Relaxed structures: Fm-3m RbCl(100) on Pm-3m Mg3NF3(100)

4 cells of RbCl(100) on 5 of Mg3NF3(100), with [01-1] along [012]; the film is strained by +0.9% and +0.9% in the plane and +0.1% along its normal. The learned potential PET-MAD placed the film on the substrate, for up to three pairs of terminations. DFT then relaxed up to 6 Å on each side of the interface, with the rest of the substrate held and the rest of the film rigid, and the same atoms of each slab alone.

The interface (24 Cl, 75 F, 75 Mg, 25 N and 24 Rb atoms), relaxed in r2SCAN+rVV10:
223
Lattice="4.1812 8.3625 0 -8.3625 4.1812 0 0 0 51.2" pbc="T T F"
F -4.186 4.178 6.501
F -0.005 4.178 6.501
F -4.186 8.36 6.501
F -0.005 8.36 6.501
F 4.177 8.36 6.501
N -2.096 2.088 6.75
Mg -0.005 2.087 6.711
Mg -6.277 4.178 6.712
Mg -2.096 4.178 6.712
Mg 2.086 4.178 6.712
N -6.277 6.269 6.75
Mg -4.186 6.269 6.711
N -2.096 6.269 6.75
Mg -0.005 6.269 6.711
N 2.085 6.269 6.75
Mg -2.096 8.359 6.712
Mg 2.086 8.359 6.712
Mg -4.186 10.45 6.711
Mg -0.005 10.45 6.711
N -2.096 10.45 6.75
Mg -2.095 2.088 8.842
F -0.003 2.087 8.849
F -6.277 4.179 8.849
F -2.095 4.179 8.849
F 2.086 4.179 8.849
Mg -6.276 6.269 8.842
F -4.184 6.269 8.849
Mg -2.095 6.269 8.842
F -0.003 6.269 8.849
Mg 2.086 6.269 8.842
F -2.096 8.36 8.849
F 2.086 8.36 8.849
F -4.184 10.45 8.849
F -0.003 10.45 8.849
Mg -2.095 10.45 8.842
Mg -0.001 2.089 10.944
Mg -6.272 4.18 10.943
Mg -2.091 4.18 10.943
Mg 2.09 4.18 10.943
Mg -4.182 6.27 10.944
Mg -0.001 6.27 10.944
Mg -2.091 8.361 10.943
Mg 2.091 8.361 10.943
Mg -4.182 10.451 10.944
Mg -0.001 10.451 10.944
F 0 0 10.955
N -2.091 2.09 10.951
F -4.182 4.181 10.955
F 0 4.181 10.955
N -6.272 6.271 10.951
N -2.091 6.271 10.951
N 2.09 6.271 10.951
F -4.182 8.362 10.955
F 0 8.362 10.955
N -2.091 10.452 10.951
F -4.181 2.091 13.046
Mg -2.091 2.091 13.046
F 0 2.091 13.046
F -6.272 4.181 13.046
F -2.091 4.181 13.046
F 2.091 4.181 13.046
Mg -6.272 6.272 13.046
F -4.181 6.272 13.046
Mg -2.091 6.272 13.046
F 0 6.272 13.046
Mg 2.091 6.272 13.046
F -2.091 8.363 13.046
F 2.091 8.362 13.046
F -4.181 10.453 13.046
Mg -2.091 10.453 13.046
F 0 0 15.136
Mg -4.181 2.091 15.136
N -2.091 2.091 15.136
Mg 0 2.091 15.136
Mg -6.272 4.181 15.136
F -4.181 4.181 15.136
Mg -2.091 4.181 15.136
F 0 4.181 15.136
Mg 2.091 4.181 15.136
N -6.272 6.272 15.136
Mg -4.181 6.272 15.136
N -2.091 6.272 15.136
Mg 0 6.272 15.136
N 2.091 6.272 15.136
F -4.181 8.362 15.136
Mg -2.091 8.363 15.136
F 0 8.363 15.136
Mg 2.091 8.362 15.136
Mg -4.181 10.453 15.136
N -2.091 10.453 15.136
F -4.181 2.091 17.227
Mg -2.091 2.091 17.227
F 0 2.091 17.227
F -6.272 4.181 17.227
F -2.091 4.181 17.227
F 2.091 4.181 17.227
Mg -6.272 6.272 17.227
F -4.181 6.272 17.227
Mg -2.091 6.272 17.227
F 0 6.272 17.227
Mg 2.091 6.272 17.227
F -2.091 8.363 17.227
F 2.091 8.362 17.227
F -4.181 10.453 17.227
Mg -2.091 10.453 17.227
F 0 0 19.317
Mg -4.181 2.091 19.317
N -2.091 2.091 19.317
Mg 0 2.091 19.317
Mg -6.272 4.181 19.317
F -4.181 4.181 19.317
Mg -2.091 4.181 19.317
F 0 4.181 19.317
Mg 2.091 4.181 19.317
N -6.272 6.272 19.317
Mg -4.181 6.272 19.317
N -2.091 6.272 19.317
Mg 0 6.272 19.317
N 2.091 6.272 19.317
F -4.181 8.362 19.317
Mg -2.091 8.363 19.317
F 0 8.363 19.317
Mg 2.091 8.362 19.317
Mg -4.181 10.453 19.317
N -2.091 10.453 19.317
F -4.175 2.09 21.442
Mg -2.1 2.094 21.431
F -0.013 2.089 21.407
F -6.27 4.168 21.403
F -2.088 4.176 21.442
F 2.092 4.194 21.399
Mg -6.275 6.272 21.376
F -4.169 6.272 21.395
Mg -2.079 6.267 21.418
F 0.001 6.274 21.428
Mg 2.102 6.284 21.422
F -2.087 8.369 21.433
F 2.091 8.362 21.438
Mg -2.09 10.444 21.428
F -4.177 10.455 21.442
N -6.265 6.275 23.412
Mg 0.005 2.091 23.485
Mg -6.268 4.181 23.472
F -4.168 4.177 23.511
F -0.004 4.184 23.515
Mg -4.174 6.271 23.456
N -2.104 6.284 23.522
Mg -0.021 6.279 23.53
N 2.08 6.253 23.536
Mg -6.267 8.364 23.467
F -4.174 8.371 23.51
Mg -2.083 8.389 23.549
F 0.003 8.365 23.509
F -4.182 12.536 23.517
Mg -4.154 2.087 23.572
N -2.067 2.077 23.562
Mg -2.086 4.178 23.597
Mg 2.088 8.339 23.555
Mg -4.179 10.454 23.6
N -2.077 10.472 23.552
Mg -6.24 6.275 25.393
Mg -1.965 1.983 25.648
F 0.108 2.101 25.597
F -6.274 4.273 25.567
F -4.236 6.25 25.568
Mg 1.978 6.162 25.602
F -0.092 6.341 25.628
Mg -2.189 6.354 25.579
F -6.248 8.287 25.592
Mg -2.014 10.577 25.632
F -2.091 4.216 25.73
F 2.027 8.256 25.655
F -2.034 8.429 25.657
F 0.083 10.401 25.678
F -4.188 10.457 25.731
Rb -0.108 8.359 27.823
Cl -1.361 1.347 28.26
Cl -5.583 2.989 28.284
Cl 1.083 5.387 28.322
Cl -3.179 7.232 28.378
Rb -2.493 4.219 28.463
Rb -6.531 6.366 28.451
Rb -4.311 10.397 28.494
Rb -1.265 1.076 31.576
Rb -5.4 3.119 31.592
Rb 0.85 5.304 31.582
Cl -6.45 6.297 31.598
Rb -3.262 7.364 31.608
Cl -0.164 8.403 31.561
Cl -2.276 4.209 31.664
Cl -4.36 10.498 31.68
Cl -1.221 1.079 34.876
Cl -5.402 3.169 34.876
Rb -2.267 4.215 34.876
Cl 0.869 5.26 34.876
Rb -6.448 6.305 34.876
Cl -3.312 7.35 34.876
Rb -0.176 8.396 34.876
Rb -4.357 10.486 34.876
Rb -1.221 1.079 38.155
Rb -5.402 3.169 38.155
Cl -2.267 4.215 38.155
Rb 0.869 5.26 38.155
Cl -6.448 6.305 38.155
Rb -3.312 7.35 38.155
Cl -0.176 8.396 38.155
Cl -4.357 10.486 38.155
Cl -1.226 1.079 41.443
Cl -5.408 3.169 41.443
Rb -2.255 4.224 41.438
Cl 0.864 5.26 41.443
Rb -6.436 6.314 41.438
Cl -3.317 7.351 41.443
Rb -0.165 8.405 41.438
Rb -4.346 10.496 41.438
Rb -1.222 1.08 44.698
Rb -5.403 3.17 44.698
Cl -2.268 4.214 44.701
Rb 0.869 5.261 44.698
Cl -6.449 6.304 44.701
Rb -3.312 7.352 44.698
Cl -0.177 8.395 44.701
Cl -4.358 10.486 44.701

The strained slab of Fm-3m RbCl(100) alone (24 Cl and 24 Rb atoms), relaxed in r2SCAN+rVV10:
48
Lattice="4.1812 8.3625 0 -8.3625 4.1812 0 0 0 30.24" pbc="T T F"
Cl -1.237 1.085 6.944
Cl -5.413 3.168 6.939
Rb -2.272 4.217 6.95
Cl 0.863 5.264 6.942
Rb -6.466 6.303 6.946
Cl -3.328 7.352 6.941
Rb -0.191 8.396 6.945
Rb -4.374 10.493 6.947
Rb -1.21 1.073 10.193
Rb -5.392 3.163 10.191
Cl -2.26 4.215 10.192
Rb 0.889 5.252 10.194
Cl -6.442 6.298 10.188
Rb -3.3 7.343 10.196
Cl -0.17 8.395 10.186
Cl -4.348 10.485 10.188
Cl -1.212 1.069 13.476
Cl -5.393 3.159 13.476
Rb -2.257 4.205 13.476
Cl 0.879 5.25 13.476
Rb -6.438 6.295 13.476
Cl -3.302 7.341 13.476
Rb -0.166 8.386 13.476
Rb -4.348 10.477 13.476
Rb -1.212 1.069 16.755
Rb -5.393 3.159 16.755
Cl -2.257 4.205 16.755
Rb 0.879 5.25 16.755
Cl -6.438 6.295 16.755
Rb -3.302 7.341 16.755
Cl -0.166 8.386 16.755
Cl -4.348 10.477 16.755
Cl -1.217 1.069 20.043
Cl -5.398 3.16 20.043
Rb -2.246 4.214 20.038
Cl 0.874 5.25 20.043
Rb -6.427 6.305 20.038
Cl -3.308 7.341 20.043
Rb -0.155 8.395 20.038
Rb -4.336 10.486 20.038
Rb -1.212 1.07 23.299
Rb -5.393 3.161 23.299
Cl -2.258 4.204 23.301
Rb 0.878 5.251 23.299
Cl -6.439 6.295 23.301
Rb -3.303 7.342 23.299
Cl -0.168 8.385 23.301
Cl -4.349 10.476 23.301

The interface (24 Cl, 75 F, 75 Mg, 25 N and 24 Rb atoms), relaxed in r2SCAN+rVV10:
223
Lattice="4.1812 8.3625 0 -8.3625 4.1812 0 0 0 51.84" pbc="T T F"
Mg -2.095 2.087 6.738
F -0.005 2.088 6.67
F -6.278 4.179 6.668
F -2.097 4.179 6.668
F 2.084 4.179 6.668
Mg -6.276 6.268 6.738
F -4.186 6.27 6.67
Mg -2.095 6.268 6.738
F -0.005 6.27 6.67
Mg 2.087 6.268 6.738
F -2.097 8.361 6.668
F 2.084 8.361 6.668
Mg -2.095 10.449 6.738
F -4.186 10.451 6.67
F -0.005 10.451 6.67
N -2.094 2.088 8.792
Mg -0.004 2.087 8.766
Mg -6.277 4.179 8.764
F -4.185 4.179 8.803
Mg -2.096 4.179 8.764
F -0.004 4.179 8.803
Mg 2.085 4.179 8.764
N -6.275 6.269 8.792
Mg -4.185 6.269 8.766
N -2.094 6.269 8.792
Mg -0.004 6.269 8.766
N 2.087 6.269 8.792
F -4.185 8.361 8.803
Mg -2.096 8.36 8.764
F -0.004 8.36 8.803
Mg 2.085 8.36 8.764
F 4.178 8.361 8.803
Mg -4.185 10.45 8.766
Mg -0.004 10.45 8.766
N -2.094 10.451 8.792
Mg -2.092 2.089 10.882
F -0.002 2.089 10.883
F -6.276 4.18 10.883
F -2.094 4.18 10.883
F 2.087 4.18 10.883
Mg -6.273 6.271 10.882
F -4.183 6.27 10.883
Mg -2.092 6.271 10.882
F -0.002 6.271 10.883
Mg 2.089 6.271 10.882
F -2.094 8.361 10.883
F 2.087 8.361 10.883
F -4.183 10.452 10.883
Mg -2.092 10.452 10.882
F -0.002 10.452 10.883
F 0 0 12.979
Mg -4.181 2.091 12.979
N -2.091 2.091 12.979
Mg 0 2.091 12.979
Mg -6.272 4.181 12.979
F -4.181 4.181 12.979
Mg -2.091 4.181 12.979
F 0 4.181 12.979
Mg 2.091 4.181 12.979
N -6.272 6.272 12.979
Mg -4.181 6.272 12.979
N -2.091 6.272 12.979
Mg 0 6.272 12.979
N 2.091 6.272 12.979
F -4.181 8.362 12.979
Mg -2.091 8.363 12.979
F 0 8.363 12.979
Mg 2.091 8.362 12.979
Mg -4.181 10.453 12.979
N -2.091 10.453 12.979
F -4.181 2.091 15.069
Mg -2.091 2.091 15.069
F 0 2.091 15.069
F -6.272 4.181 15.069
F -2.091 4.181 15.069
F 2.091 4.181 15.069
Mg -6.272 6.272 15.069
F -4.181 6.272 15.069
Mg -2.091 6.272 15.069
F 0 6.272 15.069
Mg 2.091 6.272 15.069
F -2.091 8.363 15.069
F 2.091 8.362 15.069
F -4.181 10.453 15.069
Mg -2.091 10.453 15.069
F 0 0 17.16
Mg -4.181 2.091 17.16
N -2.091 2.091 17.16
Mg 0 2.091 17.16
Mg -6.272 4.181 17.16
F -4.181 4.181 17.16
Mg -2.091 4.181 17.16
F 0 4.181 17.16
Mg 2.091 4.181 17.16
N -6.272 6.272 17.16
Mg -4.181 6.272 17.16
N -2.091 6.272 17.16
Mg 0 6.272 17.16
N 2.091 6.272 17.16
F -4.181 8.362 17.16
Mg -2.091 8.363 17.16
F 0 8.363 17.16
Mg 2.091 8.362 17.16
Mg -4.181 10.453 17.16
N -2.091 10.453 17.16
F -4.181 2.091 19.25
Mg -2.091 2.091 19.25
F 0 2.091 19.25
F -6.272 4.181 19.25
F -2.091 4.181 19.25
F 2.091 4.181 19.25
Mg -6.272 6.272 19.25
F -4.181 6.272 19.25
Mg -2.091 6.272 19.25
F 0 6.272 19.25
Mg 2.091 6.272 19.25
F -2.091 8.363 19.25
F 2.091 8.362 19.25
F -4.181 10.453 19.25
Mg -2.091 10.453 19.25
Mg -4.173 2.09 21.344
F -8.355 4.178 21.344
Mg -6.271 4.189 21.343
F -4.184 4.174 21.344
Mg -4.181 6.272 21.344
F -4.178 8.37 21.343
Mg -2.09 8.355 21.343
F -0.007 8.365 21.342
Mg 2.091 8.363 21.344
Mg -4.188 10.454 21.343
N -2.09 10.453 21.344
N -2.085 2.09 21.355
Mg 0.006 2.091 21.367
Mg -2.09 4.176 21.367
F 0.001 4.181 21.383
Mg 2.091 4.187 21.367
N -6.271 6.277 21.355
N -2.09 6.267 21.355
Mg -0.005 6.272 21.367
N 2.086 6.272 21.354
F -4.18 6.272 23.399
F 2.093 8.362 23.399
Mg -2.089 10.452 23.414
Mg -2.087 2.007 23.476
F 0.011 2.051 23.477
F -6.247 4.195 23.45
F -2.129 4.171 23.475
Mg -6.188 6.275 23.475
Mg -2.173 6.271 23.475
F -0.009 6.311 23.474
Mg 2.09 6.354 23.474
F -2.114 8.35 23.452
F -6.232 8.373 23.476
F 0.014 10.429 23.452
F -4.193 10.478 23.45
Mg -0.001 2.101 25.526
Mg -6.231 4.167 25.521
Mg -2.079 4.184 25.521
F 0.001 4.181 25.51
Mg 2.082 4.178 25.524
Mg 0.005 6.262 25.52
Mg -2.127 8.378 25.528
Mg -0.014 10.415 25.526
Mg -4.165 10.492 25.523
N -2.09 10.454 25.465
N -2.101 2.082 25.601
N -6.261 6.26 25.599
N -2.096 6.284 25.599
N 2.104 6.28 25.598
F -4.171 4.146 25.935
F -8.325 4.19 25.936
F -4.188 8.398 25.942
F -0.033 8.354 25.941
Mg -4.179 6.271 26.04
Mg 2.093 8.362 26.04
Cl -4.167 6.259 28.675
Cl 2.108 8.351 28.675
Rb -3.094 3.088 28.802
Cl 0.023 4.16 28.824
Rb -7.263 5.223 28.802
Rb -1.06 7.275 28.801
Rb -5.226 9.429 28.802
Cl -2.064 10.427 29.017
Rb -4.158 6.249 32.046
Rb 2.113 8.34 32.045
Cl -3.098 3.116 32.062
Rb 0.028 4.154 32.074
Cl -7.295 5.211 32.061
Cl -1.018 7.277 32.061
Cl -5.213 9.383 32.061
Rb -2.062 10.426 32.141
Rb -3.112 3.107 35.339
Cl 0.023 4.152 35.339
Rb -7.294 5.198 35.339
Cl -4.158 6.243 35.339
Rb -1.022 7.288 35.339
Cl 2.114 8.334 35.339
Rb -5.203 9.379 35.339
Cl -2.067 10.424 35.339
Cl -3.112 3.107 38.618
Rb 0.023 4.152 38.618
Cl -7.294 5.198 38.618
Rb -4.158 6.243 38.618
Cl -1.022 7.288 38.618
Rb 2.114 8.334 38.618
Cl -5.203 9.379 38.618
Rb -2.067 10.424 38.618
Rb -3.101 3.116 41.901
Cl 0.018 4.153 41.906
Rb -7.282 5.207 41.901
Cl -4.163 6.243 41.906
Rb -1.011 7.298 41.901
Cl 2.109 8.334 41.906
Rb -5.192 9.388 41.901
Cl -2.072 10.424 41.906
Cl -3.114 3.106 45.164
Rb 0.023 4.154 45.161
Cl -7.295 5.197 45.164
Rb -4.158 6.244 45.161
Cl -1.023 7.288 45.164
Rb 2.114 8.335 45.161
Cl -5.204 9.378 45.164
Rb -2.068 10.425 45.161
